Relaxed structures: I-43d Th3P4(110) on P63/mmc MoSe2(0001)

2 cells of Th3P4(110) on 11 of MoSe2(0001), with [001] along [5-4-10]; the film is strained by +2.6% and −3.8% in the plane and +0.9% along its normal. The learned potential PET-MAD placed the film on the substrate, for up to three pairs of terminations. DFT then relaxed up to 6 Å on each side of the interface, with the rest of the substrate held and the rest of the film rigid, and the same atoms of each slab alone.

The interface (44 Mo, 64 P, 88 Se and 48 Th atoms), relaxed in r2SCAN+rVV10:
244
Lattice="-1.655 8.5995 0 -11.5849 -2.8665 0 0 0 64" pbc="T T F"
Se -9.925 -1.911 7.309
Se -11.58 0.955 7.309
Se -8.27 0.955 7.309
Se -4.96 0.955 7.309
Se -1.65 0.955 7.309
Se -9.925 3.822 7.309
Se -6.615 3.822 7.309
Se -3.305 3.822 7.309
Se -8.27 6.688 7.309
Se -4.96 6.688 7.309
Se -1.65 6.688 7.309
Mo -11.582 -0.956 8.964
Mo -8.272 -0.956 8.964
Mo -4.962 -0.956 8.964
Mo -9.927 1.91 8.964
Mo -6.617 1.91 8.964
Mo -3.307 1.91 8.964
Mo -11.582 4.777 8.964
Mo -8.272 4.777 8.964
Mo -4.962 4.777 8.964
Mo -1.652 4.777 8.964
Mo -3.307 7.643 8.964
Se -9.928 -1.912 10.613
Se -11.582 0.954 10.613
Se -8.273 0.954 10.613
Se -4.963 0.954 10.613
Se -1.653 0.954 10.613
Se -9.928 3.821 10.613
Se -6.617 3.821 10.613
Se -3.308 3.821 10.613
Se -8.273 6.687 10.613
Se -4.963 6.687 10.613
Se -1.653 6.687 10.613
Se -11.585 -0.955 13.898
Se -8.275 -0.956 13.898
Se -4.965 -0.955 13.898
Se -9.93 1.911 13.898
Se -6.62 1.911 13.898
Se -3.31 1.911 13.898
Se -11.585 4.777 13.898
Se -8.275 4.778 13.898
Se -4.965 4.777 13.898
Se -1.655 4.777 13.898
Se -3.31 7.644 13.898
Mo -9.93 -1.911 15.557
Mo -11.585 0.956 15.557
Mo -8.275 0.956 15.557
Mo -4.965 0.956 15.557
Mo -1.655 0.956 15.557
Mo -9.93 3.822 15.557
Mo -6.62 3.822 15.557
Mo -3.31 3.822 15.557
Mo -8.275 6.689 15.557
Mo -4.965 6.689 15.557
Mo -1.655 6.689 15.557
Se -11.585 -0.955 17.216
Se -8.275 -0.956 17.216
Se -4.965 -0.955 17.216
Se -9.93 1.911 17.216
Se -6.62 1.911 17.216
Se -3.31 1.911 17.216
Se -11.585 4.777 17.216
Se -8.275 4.778 17.216
Se -4.965 4.777 17.216
Se -1.655 4.777 17.216
Se -3.31 7.644 17.216
Se -9.93 -1.911 20.461
Se -11.585 0.956 20.461
Se -8.275 0.956 20.461
Se -4.965 0.956 20.461
Se -1.655 0.956 20.461
Se -9.93 3.822 20.461
Se -6.62 3.822 20.461
Se -3.31 3.822 20.461
Se -8.275 6.689 20.461
Se -4.965 6.689 20.461
Se -1.655 6.689 20.461
Mo -11.585 -0.955 22.12
Mo -8.275 -0.956 22.12
Mo -4.965 -0.955 22.12
Mo -9.93 1.911 22.12
Mo -6.62 1.911 22.12
Mo -3.31 1.911 22.12
Mo -11.585 4.777 22.12
Mo -8.275 4.778 22.12
Mo -4.965 4.777 22.12
Mo -1.655 4.777 22.12
Mo -3.31 7.644 22.12
Se -9.93 -1.911 23.779
Se -11.585 0.956 23.779
Se -8.275 0.956 23.779
Se -4.965 0.956 23.779
Se -1.655 0.956 23.779
Se -9.93 3.822 23.779
Se -6.62 3.822 23.779
Se -3.31 3.822 23.779
Se -8.275 6.689 23.779
Se -4.965 6.689 23.779
Se -1.655 6.689 23.779
Se -11.567 -0.986 26.977
Se -8.273 -0.973 27.009
Se -4.986 -0.98 27.017
Se -9.931 1.884 26.985
Se -6.657 1.921 27.011
Se -3.31 1.897 26.958
Se -1.656 4.737 26.967
Se -11.587 4.767 26.983
Se -8.269 4.782 27.013
Se -4.994 4.781 26.982
Se -3.349 7.616 26.97
Mo -11.572 0.917 28.645
Mo -1.638 0.927 28.617
Mo -4.971 0.965 28.62
Mo -9.922 3.789 28.637
Mo -3.348 3.819 28.617
Mo -1.696 6.657 28.599
Mo -9.932 -1.917 28.658
Mo -8.311 0.925 28.669
Mo -6.616 3.845 28.677
Mo -8.305 6.676 28.694
Mo -4.965 6.656 28.678
Se -3.297 1.908 30.224
Se -11.619 4.72 30.233
Se -11.593 -0.992 30.32
Se -4.977 -0.921 30.302
Se -9.953 1.901 30.323
Se -6.64 1.903 30.306
Se -1.681 4.74 30.28
Se -8.295 4.753 30.338
Se -3.296 7.613 30.337
Se -8.291 -0.956 30.405
Se -4.933 4.771 30.372
P -4.04 2.051 32.852
Th -6.224 0.348 33.009
P -10.733 5.032 33.002
Th -1.308 6.197 32.965
P -11.614 0.845 33.322
P -6.636 6.453 33.311
Th -4.625 4.655 33.843
Th -9.615 -0.97 33.898
P -8.441 1.754 34.23
P -3.527 7.462 34.283
Th -1.811 1.747 34.641
Th -8.427 4.634 34.651
P -4.641 1.706 35.089
P -11.24 4.608 35.153
P -2.192 4.652 35.337
P -7.17 -1.099 35.363
Th -10.883 1.757 36.084
Th -5.909 7.46 36.086
P -11.056 -1.214 36.316
P -6.075 4.494 36.306
Th -7.037 1.591 36.848
Th -2.083 7.321 36.861
P -2.41 0.93 37.427
P -9.016 3.794 37.434
Th -3.628 3.602 37.637
Th -10.253 6.47 37.653
P -6.004 -0.807 38.386
P -9.313 0.626 38.371
P -1.039 4.926 38.386
P -4.349 6.359 38.371
Th -11.925 -0.696 39.158
Th -6.96 5.037 39.158
P -5.727 2.382 39.343
P -12.347 5.248 39.343
Th -3.772 0.196 39.905
Th -10.392 3.062 39.905
P -2.804 3.121 40.495
P -9.424 5.987 40.495
Th -7.603 0.359 40.695
Th -2.638 6.092 40.695
P -10.457 0.374 41.457
P -1.357 0.372 41.474
P -7.977 3.239 41.474
P -5.492 6.107 41.457
Th -5.12 3.224 42.236
Th -11.74 6.091 42.236
P -5.289 0.254 42.439
P -11.909 3.121 42.439
Th -1.284 3.063 43.025
Th -7.904 5.93 43.025
P -8.21 -0.487 43.589
P -3.245 5.246 43.589
Th -2.821 -0.696 43.777
Th -9.441 2.17 43.777
P -3.521 2.06 44.543
P -10.141 4.926 44.543
P -0.212 0.626 44.558
P -6.832 3.492 44.558
Th -6.133 0.737 45.33
Th -12.752 3.604 45.33
P -11.52 0.949 45.515
P -6.555 6.682 45.515
Th -9.564 -1.238 46.077
Th -4.599 4.495 46.077
P -8.596 1.687 46.667
P -3.631 7.42 46.667
Th -1.81 1.792 46.867
Th -8.43 4.659 46.867
P -7.15 -1.061 47.646
P -4.664 1.808 47.629
P -11.284 4.674 47.629
P -2.185 4.672 47.646
Th -10.912 1.791 48.407
Th -5.947 7.524 48.407
P -11.082 -1.179 48.611
P -6.117 4.554 48.611
Th -7.077 1.63 49.197
Th -2.112 7.363 49.197
P -2.418 0.946 49.761
P -9.038 3.812 49.761
Th -8.613 -2.129 49.949
Th -3.648 3.604 49.949
P -6.004 -0.807 50.73
P -9.313 0.626 50.715
P -1.039 4.926 50.73
P -4.349 6.359 50.715
Th -11.936 -0.697 51.483
Th -6.971 5.036 51.483
P -5.701 2.41 51.673
P -12.321 5.277 51.673
Th -3.775 0.217 52.257
Th -10.395 3.083 52.257
P -2.855 3.11 52.86
P -9.475 5.976 52.86
Th -7.536 0.306 52.996
Th -2.571 6.039 52.996
P -1.299 0.273 53.648
P -7.919 3.139 53.648
P -10.434 0.385 53.729
P -5.469 6.118 53.729
Th -10.204 -2.392 54.723
Th -5.239 3.341 54.723
P -5.079 0.422 54.914
P -11.699 3.288 54.914
Th -1.28 3.33 55.22
Th -7.9 6.197 55.22
P -8.241 -0.538 55.891
Th -9.198 2.149 55.882
P -3.276 5.195 55.891
Th -4.233 7.882 55.882
P -0.652 1.099 56.737
P -7.272 3.966 56.737

The strained slab of I-43d Th3P4(110) alone (64 P and 48 Th atoms), relaxed in r2SCAN+rVV10:
112
Lattice="-1.655 8.5995 0 -11.5849 -2.8665 0 0 0 38.4" pbc="T T F"
P -3.91 2.453 6.978
P -10.531 5.32 6.978
Th -5.861 0.659 7.828
Th -12.481 3.525 7.829
P -11.519 0.81 7.915
P -6.554 6.544 7.915
Th -9.543 -1.087 8.549
Th -4.579 4.646 8.549
P -8.347 1.784 8.809
P -3.382 7.517 8.809
Th -1.918 1.839 9.075
Th -8.538 4.705 9.075
P -7.099 -1.042 9.999
P -2.134 4.692 9.999
P -4.611 1.751 10.057
P -11.231 4.618 10.057
Th -10.843 1.703 10.763
Th -5.878 7.436 10.763
P -11.106 -1.229 10.936
P -6.141 4.504 10.937
Th -7.056 1.612 11.496
Th -2.091 7.345 11.496
P -2.391 0.91 12.057
P -9.011 3.777 12.057
Th -3.641 3.572 12.264
Th -10.261 6.439 12.264
P -6.003 -0.841 13.04
P -9.312 0.593 13.025
P -1.038 4.893 13.04
P -4.347 6.326 13.025
Th -11.923 -0.729 13.812
Th -6.958 5.004 13.812
P -5.726 2.349 13.997
P -12.345 5.215 13.997
Th -3.77 0.162 14.559
Th -10.39 3.029 14.559
P -2.802 3.088 15.149
P -9.422 5.954 15.149
Th -7.601 0.326 15.35
Th -2.636 6.059 15.35
P -10.455 0.341 16.111
P -1.355 0.339 16.128
P -7.975 3.206 16.128
P -5.49 6.074 16.111
Th -5.118 3.191 16.89
Th -11.738 6.058 16.89
P -5.288 0.221 17.093
P -11.907 3.088 17.093
Th -1.282 3.03 17.679
Th -7.902 5.897 17.679
P -8.208 -0.52 18.243
P -3.243 5.213 18.243
Th -9.439 2.137 18.431
Th -4.474 7.87 18.431
P -0.21 0.593 19.212
P -3.519 2.027 19.197
P -6.83 3.459 19.212
P -10.139 4.893 19.197
Th -6.131 0.704 19.984
Th -12.751 3.571 19.984
P -11.518 0.916 20.169
P -6.553 6.649 20.169
Th -9.562 -1.271 20.731
Th -4.597 4.462 20.731
P -8.594 1.654 21.321
P -3.629 7.387 21.321
Th -1.808 1.759 21.521
Th -8.428 4.626 21.521
P -7.148 -1.094 22.3
P -4.662 1.775 22.283
P -11.282 4.641 22.283
P -2.183 4.639 22.3
Th -10.91 1.758 23.061
Th -5.945 7.491 23.061
P -11.08 -1.212 23.265
P -6.115 4.521 23.265
Th -7.075 1.597 23.851
Th -2.11 7.33 23.851
P -2.416 0.913 24.415
P -9.036 3.779 24.415
Th -3.646 3.571 24.603
Th -10.266 6.437 24.603
P -6.003 -0.841 25.384
P -9.312 0.593 25.369
P -1.038 4.893 25.384
P -4.347 6.326 25.369
Th -11.934 -0.73 26.137
Th -6.969 5.003 26.137
P -5.699 2.377 26.327
P -12.319 5.244 26.327
Th -3.773 0.183 26.912
Th -10.393 3.05 26.912
P -2.853 3.077 27.514
P -9.473 5.943 27.514
Th -7.534 0.273 27.65
Th -2.569 6.006 27.65
P -1.298 0.24 28.302
P -7.918 3.106 28.302
P -10.432 0.352 28.383
P -5.467 6.085 28.383
Th -10.202 -2.425 29.377
Th -5.237 3.308 29.377
P -5.077 0.388 29.568
P -11.697 3.255 29.568
Th -1.278 3.297 29.874
Th -7.898 6.163 29.874
P -8.239 -0.571 30.545
Th -9.196 2.116 30.536
P -3.274 5.162 30.545
Th -4.231 7.849 30.536
P -0.65 1.066 31.391
P -7.27 3.933 31.391
